Relaxed surfaces of Si2ON2 (Cmc21)

Miller indices refer to the conventional cell with roughly a = 8.9 Å, b = 5.5 Å, c = 4.8 Å. A slab's termination, or an adsorbate's site, needn't be the most stable one. Unless it was free, the lattice is the bulk crystal's, which may come from another functional.

A (110) slab (8 N, 4 O and 8 Si atoms), relaxed in RPBE:
20
Lattice="4.9262 0 0 0 5.2998 0 0 0 21.7209" pbc="T T F"
N 0.756 3.49 6.902
Si 2.267 3.869 7.346
O 2.846 0.077 7.455
N 3.251 2.686 8.058
Si 0.043 2.932 8.325
Si 2.472 1.227 8.622
N 0.772 1.423 8.922
O 0.212 4.045 9.574
Si 0.003 0.308 10.044
N 3.229 0.721 10.109
N 0.766 0.492 11.612
Si 2.466 0.905 11.677
O 2.675 2.468 12.147
N 3.235 5.09 12.799
Si 0.009 5.285 13.099
Si 2.506 3.581 13.396
N 0.788 3.827 13.663
O 0.383 1.136 14.266
Si 4.73 2.644 14.375
N 3.219 3.023 14.819

A (110) slab with H added as an adsorbate (1 H, 16 N, 8 O and 16 Si atoms, net moment 1 μB), relaxed in RPBE with the first 20 atoms held:
41
Lattice="4.9262 5.2998 0 -4.9262 5.2998 0 0 0 21.7209" pbc="T T F"
N 0.756 3.49 5.652
N 0.756 8.789 5.652
Si -2.66 3.869 6.096
Si 2.267 3.869 6.096
O -2.08 5.377 6.205
O 2.846 5.377 6.205
N -1.675 2.686 6.808
N -1.675 7.985 6.808
Si 0.043 2.932 7.075
Si 0.043 8.232 7.075
Si -2.454 6.527 7.372
Si 2.472 6.527 7.372
N 0.772 1.423 7.672
N 0.772 6.722 7.672
O 0.212 4.045 8.324
O 0.212 9.344 8.324
Si 0.003 0.308 8.794
Si 0.003 5.608 8.794
N -1.697 6.021 8.859
N 3.229 6.021 8.859
N -4.157 5.791 10.36
N 0.764 5.783 10.365
Si -2.455 6.181 10.43
Si 2.457 6.204 10.423
O -2.249 2.462 10.895
O -2.206 7.73 10.952
N -1.697 5.068 11.539
N 3.238 5.083 11.537
Si 0.02 10.549 11.842
Si -0.008 5.325 11.869
Si -2.46 3.58 12.137
Si 2.5 3.592 12.097
N 0.796 3.839 12.424
N 0.758 9.106 12.42
O 0.37 1.137 12.996
O 0.293 6.449 13.027
Si -0.223 2.64 13.073
N -1.722 3.018 13.554
Si 0.038 7.992 13.586
N -1.669 8.377 13.566
H 2.869 3.43 14.437

A (110) slab (16 N, 8 O and 16 Si atoms), relaxed in RPBE with the first 20 atoms held:
40
Lattice="4.9262 5.2998 0 -4.9262 5.2998 0 0 0 21.7209" pbc="T T F"
N 0.756 3.49 5.652
N 0.756 8.789 5.652
Si -2.66 3.869 6.096
Si 2.267 3.869 6.096
O -2.08 5.377 6.205
O 2.846 5.377 6.205
N -1.675 2.686 6.808
N -1.675 7.985 6.808
Si 0.043 2.932 7.075
Si 0.043 8.232 7.075
Si -2.454 6.527 7.372
Si 2.472 6.527 7.372
N 0.772 1.423 7.672
N 0.772 6.722 7.672
O 0.212 4.045 8.324
O 0.212 9.344 8.324
Si 0.003 0.308 8.794
Si 0.003 5.608 8.794
N -1.697 6.021 8.859
N 3.229 6.021 8.859
N -4.16 5.788 10.363
N 0.767 5.789 10.363
Si -2.46 6.2 10.429
Si 2.467 6.2 10.428
O -2.248 2.464 10.899
O -2.251 7.762 10.905
N -1.691 5.084 11.548
N 3.235 5.085 11.549
Si 0.009 10.581 11.85
Si 0.008 5.282 11.85
Si -2.42 3.576 12.147
Si 2.506 3.576 12.152
N 0.787 3.824 12.415
N 0.788 9.122 12.414
O 0.381 1.132 13.019
O 0.377 6.433 13.018
Si -0.198 2.641 13.128
Si -0.199 7.942 13.128
N -1.71 3.02 13.573
N -1.707 8.327 13.578

A (023) slab (32 N, 16 O and 32 Si atoms), relaxed in r2SCAN with the first 32 atoms held:
80
Lattice="8.8851 0 0 4.4426 9.575 0 0 0 24.0113" pbc="T T F"
Si 6.013 6.582 9.793
Si 11.757 6.582 9.793
O 4.443 6.423 10.176
Si 6.013 9.242 11.045
Si 11.757 9.242 11.045
O 8.885 0.079 11.092
N 2.503 1.117 11.066
N 6.382 1.117 11.066
N 6.945 5.896 11.071
N 10.825 5.896 11.071
Si 7.314 4.211 11.188
Si 10.456 4.211 11.188
O 8.885 4.052 11.571
Si 7.314 6.871 12.44
Si 10.456 6.871 12.44
N 2.503 3.526 12.466
N 6.382 3.526 12.466
O 8.885 7.283 12.487
N 6.382 8.321 12.461
N 11.388 8.321 12.461
Si 2.872 1.84 12.583
Si 6.013 1.84 12.583
O 4.443 1.682 12.966
Si 2.872 4.5 13.835
Si 6.013 4.5 13.835
N 1.94 1.155 13.861
N 6.945 1.155 13.861
O 4.443 4.912 13.882
N 6.945 5.95 13.856
N 10.825 5.95 13.856
Si 6.013 9.045 13.978
Si 11.757 9.045 13.978
O 4.443 6.589 6.357
N 6.659 8.286 6.827
N 11.111 8.286 6.827
O 8.885 1.155 6.86
N 1.692 3.429 6.881
N 7.193 3.429 6.881
Si 5.899 6.893 7.024
Si 11.871 6.893 7.024
Si 1.419 1.887 7.217
Si 7.466 1.887 7.217
Si 7.355 4.396 8.224
Si 10.415 4.396 8.224
N 2.4 1.053 8.29
N 6.485 1.053 8.29
N 6.315 5.815 8.253
N 11.456 5.815 8.253
Si 7.263 8.922 8.266
Si 10.507 8.922 8.266
O 8.885 4.968 8.448
O 8.885 8.846 8.489
O 4.443 2.394 9.615
Si 2.862 2.04 9.656
Si 6.023 2.04 9.656
N 1.946 3.495 9.673
N 6.94 3.495 9.673
N 6.418 8.264 9.669
N 11.353 8.264 9.669
O 4.443 8.854 14.366
N 2.542 3.539 15.238
N 6.343 3.539 15.238
N 6.995 8.345 15.249
N 10.775 8.345 15.249
Si 1.591 2.073 15.33
Si 7.294 2.073 15.33
O 8.885 2.449 15.376
Si 7.31 6.619 15.438
Si 10.46 6.619 15.438
O 8.885 6.483 15.766
Si 7.432 9.496 16.399
Si 10.339 9.496 16.399
Si 3.048 4.48 16.552
Si 5.837 4.48 16.552
N 2.164 1.258 16.679
N 6.722 1.258 16.679
N 6.374 5.976 16.676
N 11.396 5.976 16.676
O 8.885 9.193 17.064
O 4.443 4.002 17.242

A (201) slab (16 N, 8 O and 16 Si atoms), relaxed in r2SCAN with the first 15 atoms held:
40
Lattice="5.5014 0 0 -2.7507 6.5817 0 0 0 26.6987" pbc="T T F"
Si 0.829 6.105 10.996
O 1.591 2.559 11.644
N -0.683 6.412 11.777
Si -1.922 5.227 11.956
N 2.068 6.032 12.192
Si 1.922 1.315 12.635
O -1.591 4.351 13.283
N 3.434 1.622 13.416
Si 4.673 0.437 13.595
N 0.683 1.242 13.831
Si 3.579 3.106 14.274
O 1.591 6.142 14.922
N 2.068 3.414 15.055
Si 0.829 2.228 15.234
N -0.683 3.033 15.47
N 0.8 0.933 6.809
Si -0.766 6.505 7.335
N 3.523 0.347 7.522
Si 0.776 2.07 7.953
O -1.269 5.166 8.071
N -0.643 2.698 8.555
Si 3.593 1.507 8.677
N 2.11 2.475 8.907
Si -0.817 4.221 9.332
O 3.91 0.858 10.146
N 0.677 4.633 10.101
Si 1.932 3.451 10.322
N 3.444 4.257 10.531
Si 1.925 4.897 15.962
O 1.066 1.383 16.576
N -2.027 5.225 16.748
Si -0.846 3.983 16.882
N 0.697 4.69 17.153
Si 0.94 0.15 17.622
O 4.006 2.896 18.009
Si 3.726 1.376 18.324
N 4.931 0.242 18.444
N 2.433 0.329 18.482
Si 0.906 5.511 18.715
O 0.845 4.601 19.929
